Relaxed structures: Fm-3m ScS(100) on Pnma Ca2Si(001)

8 cells of ScS(100) on 3 of Ca2Si(001), with [011] along [100]; the film is strained by +3.1% and −2.0% in the plane and +0.1% along its normal. The learned potential PET-MAD placed the film on the substrate, for up to three pairs of terminations. DFT then relaxed up to 6 Å on each side of the interface, with the rest of the substrate held and the rest of the film rigid, and the same atoms of each slab alone.

The interface (60 Ca, 40 S, 40 Sc and 30 Si atoms), relaxed in r2SCAN+rVV10:
170
Lattice="0 7.5898 0 -14.427 0 0 0 0 48" pbc="T T F"
Ca -10.821 3.542 7.159
Ca -6.012 3.542 7.159
Ca -1.203 3.542 7.159
Si -13.227 1.941 7.788
Si -8.418 1.941 7.788
Si -3.609 1.941 7.788
Ca -13.233 6.577 7.804
Ca -8.424 6.577 7.804
Ca -3.615 6.577 7.804
Ca -10.822 1.074 9.277
Ca -6.013 1.074 9.277
Ca -1.204 1.074 9.277
Si -10.828 5.679 9.432
Si -6.019 5.679 9.432
Si -1.21 5.679 9.432
Ca -13.226 3.678 10.182
Ca -8.417 3.678 10.182
Ca -3.608 3.678 10.182
Ca -13.221 7.482 11.451
Ca -8.412 7.482 11.451
Ca -3.603 7.482 11.451
Si -10.82 1.921 12.123
Si -6.011 1.921 12.123
Si -1.202 1.921 12.123
Ca -10.82 4.967 12.383
Ca -6.011 4.967 12.383
Ca -1.202 4.967 12.383
Ca -13.225 2.623 13.736
Ca -8.416 2.623 13.736
Ca -3.607 2.623 13.736
Si -13.225 5.669 13.996
Si -8.416 5.669 13.996
Si -3.607 5.669 13.996
Ca -10.82 0.145 14.666
Ca -6.011 0.145 14.666
Ca -1.202 0.145 14.666
Ca -10.82 3.94 15.952
Ca -6.011 3.94 15.952
Ca -1.202 3.94 15.952
Si -13.225 1.874 16.622
Si -8.416 1.874 16.622
Si -3.607 1.874 16.622
Ca -13.225 6.418 16.882
Ca -8.416 6.418 16.882
Ca -3.607 6.418 16.882
Ca -10.82 1.172 18.235
Ca -6.011 1.172 18.235
Ca -1.202 1.172 18.235
Si -10.82 5.716 18.495
Si -6.011 5.716 18.495
Si -1.202 5.716 18.495
Ca -13.225 3.65 19.166
Ca -8.416 3.65 19.166
Ca -3.607 3.65 19.166
Ca -13.225 7.444 20.451
Ca -8.416 7.444 20.451
Ca -3.607 7.444 20.451
Si -10.82 1.921 21.121
Si -6.011 1.921 21.121
Si -1.202 1.921 21.121
Ca -10.82 4.967 21.381
Ca -6.011 4.967 21.381
Ca -1.202 4.967 21.381
Ca -13.225 2.623 22.734
Ca -8.416 2.623 22.734
Ca -3.607 2.623 22.734
Si -13.225 5.669 22.994
Si -8.416 5.669 22.994
Si -3.607 5.669 22.994
Ca -10.829 0.139 23.675
Ca -6.011 0.144 23.674
Ca -1.193 0.139 23.675
Ca -10.836 3.902 24.885
Ca -1.185 3.901 24.884
Ca -6.011 3.898 24.95
Si -13.225 1.829 25.558
Si -8.411 1.861 25.622
Si -3.611 1.86 25.62
Ca -13.225 6.528 25.828
Ca -8.376 6.508 25.862
Ca -3.646 6.509 25.861
Si -10.871 5.634 27.322
Si -1.153 5.634 27.321
Ca -10.767 0.987 27.405
Ca -6.012 1.038 27.436
Ca -1.255 0.985 27.405
Si -6.01 5.665 27.467
Ca -13.226 3.816 27.7
Ca -8.527 3.888 27.809
Ca -3.494 3.887 27.805
Sc -11.326 6.027 30.092
Sc -0.712 6.027 30.092
S -13.234 0.398 30.187
S -9.616 0.395 30.243
S -2.425 0.395 30.241
S -6.021 0.439 30.314
S -9.544 4.142 30.397
S -6.022 4.077 30.388
S -2.497 4.143 30.397
S -13.233 4.168 30.382
Sc -7.702 6.1 30.367
Sc -4.342 6.098 30.362
Sc -7.815 2.207 30.634
Sc -4.227 2.209 30.634
Sc -11.396 2.284 30.579
Sc -0.643 2.285 30.579
Sc -13.235 0.372 32.881
Sc -9.645 0.368 32.917
Sc -2.396 0.368 32.916
S -11.429 6.056 32.883
S -0.613 6.056 32.883
Sc -6.02 0.367 32.951
S -11.432 2.256 33.02
S -0.61 2.256 33.019
Sc -13.234 4.147 32.968
Sc -9.624 4.148 32.967
Sc -6.021 4.142 32.971
Sc -2.416 4.148 32.966
S -7.821 6.059 32.955
S -4.221 6.059 32.954
S -7.828 2.247 33.059
S -4.213 2.247 33.058
S -13.234 0.356 35.562
S -9.627 0.356 35.562
S -6.02 0.356 35.562
S -2.413 0.356 35.562
Sc -11.43 2.254 35.562
Sc -7.824 2.254 35.562
Sc -4.217 2.254 35.562
Sc -0.61 2.254 35.562
S -13.234 4.151 35.562
S -9.627 4.151 35.562
S -6.02 4.151 35.562
S -2.413 4.151 35.562
Sc -11.43 6.049 35.562
Sc -7.824 6.049 35.562
Sc -4.217 6.049 35.562
Sc -0.61 6.049 35.562
S -11.431 2.248 38.104
S -7.825 2.248 38.104
S -4.218 2.248 38.104
S -0.611 2.248 38.104
S -11.431 6.043 38.104
S -7.825 6.043 38.104
S -4.218 6.043 38.104
S -0.611 6.043 38.104
Sc -13.233 0.352 38.183
Sc -9.626 0.352 38.183
Sc -6.019 0.352 38.183
Sc -2.412 0.352 38.183
Sc -13.233 4.147 38.183
Sc -9.626 4.147 38.183
Sc -6.019 4.147 38.183
Sc -2.412 4.147 38.183
Sc -11.43 2.248 40.564
Sc -7.824 2.248 40.564
Sc -4.217 2.248 40.564
Sc -0.61 2.248 40.564
Sc -11.43 6.043 40.564
Sc -7.824 6.043 40.564
Sc -4.217 6.043 40.564
Sc -0.61 6.043 40.564
S -13.234 0.351 40.859
S -9.627 0.351 40.859
S -6.02 0.351 40.859
S -2.413 0.351 40.859
S -13.234 4.146 40.859
S -9.627 4.146 40.859
S -6.02 4.146 40.859
S -2.413 4.146 40.859

The strained slab of Fm-3m ScS(100) alone (40 S and 40 Sc atoms), relaxed in r2SCAN+rVV10:
80
Lattice="0 7.5898 0 -14.427 0 0 0 0 24" pbc="T T F"
S -13.235 0.368 6.676
S -9.628 0.368 6.676
S -6.021 0.368 6.676
S -2.415 0.368 6.676
S -13.235 4.163 6.676
S -9.628 4.163 6.676
S -6.021 4.163 6.676
S -2.415 4.163 6.676
Sc -11.432 2.265 7.002
Sc -7.825 2.265 7.002
Sc -4.218 2.265 7.002
Sc -0.612 2.265 7.002
Sc -11.432 6.06 7.002
Sc -7.825 6.06 7.002
Sc -4.218 6.06 7.002
Sc -0.612 6.06 7.002
Sc -13.235 0.369 9.36
Sc -9.628 0.369 9.36
Sc -6.021 0.369 9.36
Sc -2.415 0.369 9.36
Sc -13.235 4.164 9.36
Sc -9.628 4.164 9.36
Sc -6.021 4.164 9.36
Sc -2.415 4.164 9.36
S -11.431 2.267 9.457
S -7.825 2.267 9.457
S -4.218 2.267 9.457
S -0.611 2.267 9.457
S -11.431 6.061 9.457
S -7.825 6.061 9.457
S -4.218 6.061 9.457
S -0.611 6.061 9.457
S -13.235 0.372 12.003
S -9.628 0.372 12.003
S -6.021 0.372 12.003
S -2.415 0.372 12.003
Sc -11.432 2.269 12.003
Sc -7.825 2.269 12.003
Sc -4.218 2.269 12.003
Sc -0.611 2.269 12.003
S -13.235 4.167 12.003
S -9.628 4.167 12.003
S -6.021 4.167 12.003
S -2.415 4.167 12.003
Sc -11.432 6.064 12.003
Sc -7.825 6.064 12.003
Sc -4.218 6.064 12.003
Sc -0.611 6.064 12.003
S -11.433 2.264 14.544
S -7.826 2.264 14.544
S -4.219 2.264 14.544
S -0.613 2.264 14.544
S -11.433 6.059 14.544
S -7.826 6.059 14.544
S -4.219 6.059 14.544
S -0.613 6.059 14.544
Sc -13.234 0.367 14.624
Sc -9.627 0.367 14.624
Sc -6.021 0.367 14.624
Sc -2.414 0.367 14.624
Sc -13.234 4.162 14.624
Sc -9.627 4.162 14.624
Sc -6.021 4.162 14.624
Sc -2.414 4.162 14.624
Sc -11.432 2.264 17.005
Sc -7.825 2.264 17.005
Sc -4.218 2.264 17.005
Sc -0.612 2.264 17.005
Sc -11.432 6.059 17.005
Sc -7.825 6.059 17.005
Sc -4.218 6.059 17.005
Sc -0.612 6.059 17.005
S -13.235 0.366 17.3
S -9.628 0.366 17.3
S -6.022 0.366 17.3
S -2.415 0.366 17.3
S -13.235 4.161 17.3
S -9.628 4.161 17.3
S -6.022 4.161 17.3
S -2.415 4.161 17.3
